Relaxed structures: Hf2NiSi2

In Hf2NiSi2, every Ni atom was replaced by Ti, Pd or Pt. Each began in the structure of Hf2NiSi2, and the atoms and the lattice relaxed within its symmetry.

Hf2NiSi2 (C2/m), relaxed in SOGGA11 (VASP):
{"group": "C2/m", "cell": {"a": 9.852, "b": 3.925, "c": 9.564, "beta": 117.91}, "sites": [["Hf", "4i", 0.0028, 0, 0.177], ["Hf", "4i", 0.19, 0, 0.6026], ["Ni", "4i", 0.2186, 0.5, 0.8508], ["Si", "4i", 0.0214, 0.5, 0.383], ["Si", "4i", 0.1437, 0.5, 0.0646]]}

Hf2TiSi2 (C2/m), relaxed in PBEsol (our DFT code):
{"group": "C2/m", "cell": {"a": 10.754, "b": 3.721, "c": 9.652, "beta": 118.12}, "sites": [["Hf", "4i", 0.0138, 0, 0.1839], ["Hf", "4i", 0.196, 0, 0.6068], ["Si", "4i", 0.0195, 0.5, 0.3886], ["Si", "4i", 0.1222, 0.5, 0.0648], ["Ti", "4i", 0.2154, 0.5, 0.8683]]}

Hf2TiSi2 (C2/m), relaxed in SOGGA11 (VASP):
{"group": "C2/m", "cell": {"a": 11.037, "b": 3.836, "c": 9.811, "beta": 118.31}, "sites": [["Hf", "4i", 0.0154, 0, 0.1864], ["Hf", "4i", 0.1969, 0, 0.6054], ["Si", "4i", 0.0174, 0.5, 0.3876], ["Si", "4i", 0.1208, 0.5, 0.0641], ["Ti", "4i", 0.2182, 0.5, 0.8701]]}

Hf2TiSi2 (C2/m), relaxed in HSE06 (our DFT code):
{"group": "C2/m", "cell": {"a": 10.8, "b": 3.783, "c": 9.673, "beta": 118.4}, "sites": [["Hf", "4i", 0.0129, 0, 0.1828], ["Hf", "4i", 0.194, 0, 0.6058], ["Si", "4i", 0.0169, 0.5, 0.3865], ["Si", "4i", 0.1224, 0.5, 0.0655], ["Ti", "4i", 0.2186, 0.5, 0.872]]}

Hf2PdSi2 (C2/m), relaxed in PBEsol (our DFT code):
{"group": "C2/m", "cell": {"a": 10.123, "b": 3.899, "c": 9.372, "beta": 118.14}, "sites": [["Hf", "4i", 0.0124, 0, 0.1847], ["Hf", "4i", 0.1904, 0, 0.5998], ["Pd", "4i", 0.2176, 0.5, 0.8627], ["Si", "4i", 0.0247, 0.5, 0.387], ["Si", "4i", 0.1306, 0.5, 0.0693]]}

Hf2PdSi2 (C2/m), relaxed in SOGGA11 (VASP):
{"group": "C2/m", "cell": {"a": 10.279, "b": 3.977, "c": 9.566, "beta": 118.4}, "sites": [["Hf", "4i", 0.0125, 0, 0.186], ["Hf", "4i", 0.1921, 0, 0.5988], ["Pd", "4i", 0.2175, 0.5, 0.8612], ["Si", "4i", 0.0234, 0.5, 0.3868], ["Si", "4i", 0.1313, 0.5, 0.0689]]}

Hf2PdSi2 (C2/m), relaxed in HSE06 (our DFT code):
{"group": "C2/m", "cell": {"a": 10.178, "b": 3.934, "c": 9.424, "beta": 118.38}, "sites": [["Hf", "4i", 0.0115, 0, 0.1852], ["Hf", "4i", 0.1906, 0, 0.5977], ["Pd", "4i", 0.2192, 0.5, 0.865], ["Si", "4i", 0.0221, 0.5, 0.3861], ["Si", "4i", 0.1304, 0.5, 0.0703]]}

Hf2PtSi2 (C2/m), relaxed in PBEsol (our DFT code):
{"group": "C2/m", "cell": {"a": 10.044, "b": 3.927, "c": 9.39, "beta": 117.7}, "sites": [["Hf", "4i", 0.0128, 0, 0.185], ["Hf", "4i", 0.1891, 0, 0.6009], ["Pt", "4i", 0.2145, 0.5, 0.852], ["Si", "4i", 0.0299, 0.5, 0.389], ["Si", "4i", 0.1317, 0.5, 0.0651]]}

Hf2PtSi2 (C2/m), relaxed in SOGGA11 (VASP):
{"group": "C2/m", "cell": {"a": 9.846, "b": 4.054, "c": 9.84, "beta": 117.83}, "sites": [["Hf", "4i", 0.0054, 0, 0.1839], ["Hf", "4i", 0.1831, 0, 0.6007], ["Pt", "4i", 0.22, 0.5, 0.8365], ["Si", "4i", 0.0351, 0.5, 0.3884], ["Si", "4i", 0.1399, 0.5, 0.0518]]}

Hf2PtSi2 (C2/m), relaxed in HSE06 (our DFT code):
{"group": "C2/m", "cell": {"a": 10.092, "b": 3.957, "c": 9.436, "beta": 118.01}, "sites": [["Hf", "4i", 0.0124, 0, 0.186], ["Hf", "4i", 0.1894, 0, 0.5993], ["Pt", "4i", 0.2162, 0.5, 0.8546], ["Si", "4i", 0.0271, 0.5, 0.3879], ["Si", "4i", 0.1316, 0.5, 0.0664]]}

Hf2PtSi2 (C2/m), held on the lattice of Hf2NiSi2, relaxed in r2SCAN (our DFT code):
{"group": "C2/m", "cell": {"a": 9.669, "b": 3.854, "c": 9.384, "beta": 117.84}, "sites": [["Hf", "4i", 0.0131, 0, 0.1863], ["Hf", "4i", 0.1877, 0, 0.6005], ["Pt", "4i", 0.2135, 0.5, 0.8466], ["Si", "4i", 0.0321, 0.5, 0.3912], ["Si", "4i", 0.1331, 0.5, 0.062]]}

Hf2PtSi2 (C2/m), held on the lattice of Hf2NiSi2, relaxed in PBEsol (our DFT code):
{"group": "C2/m", "cell": {"a": 9.622, "b": 3.837, "c": 9.339, "beta": 117.73}, "sites": [["Hf", "4i", 0.0132, 0, 0.1863], ["Hf", "4i", 0.1873, 0, 0.6012], ["Pt", "4i", 0.2131, 0.5, 0.8464], ["Si", "4i", 0.0335, 0.5, 0.3917], ["Si", "4i", 0.1333, 0.5, 0.0621]]}

Hf2PtSi2 (C2/m), held on the lattice of Hf2NiSi2, relaxed in SOGGA11 (VASP):
{"group": "C2/m", "cell": {"a": 9.857, "b": 3.924, "c": 9.56, "beta": 117.91}, "sites": [["Hf", "4i", 0.0102, 0, 0.1847], ["Hf", "4i", 0.1873, 0, 0.6016], ["Pt", "4i", 0.2154, 0.5, 0.8383], ["Si", "4i", 0.0345, 0.5, 0.3905], ["Si", "4i", 0.136, 0.5, 0.0544]]}

Hf2PtSi2 (C2/m), held on the lattice of Hf2NiSi2, relaxed in HSE06 (our DFT code):
{"group": "C2/m", "cell": {"a": 9.656, "b": 3.877, "c": 9.391, "beta": 118.02}, "sites": [["Hf", "4i", 0.0118, 0, 0.1859], ["Hf", "4i", 0.1865, 0, 0.5998], ["Pt", "4i", 0.215, 0.5, 0.8452], ["Si", "4i", 0.0322, 0.5, 0.3903], ["Si", "4i", 0.1344, 0.5, 0.0608]]}
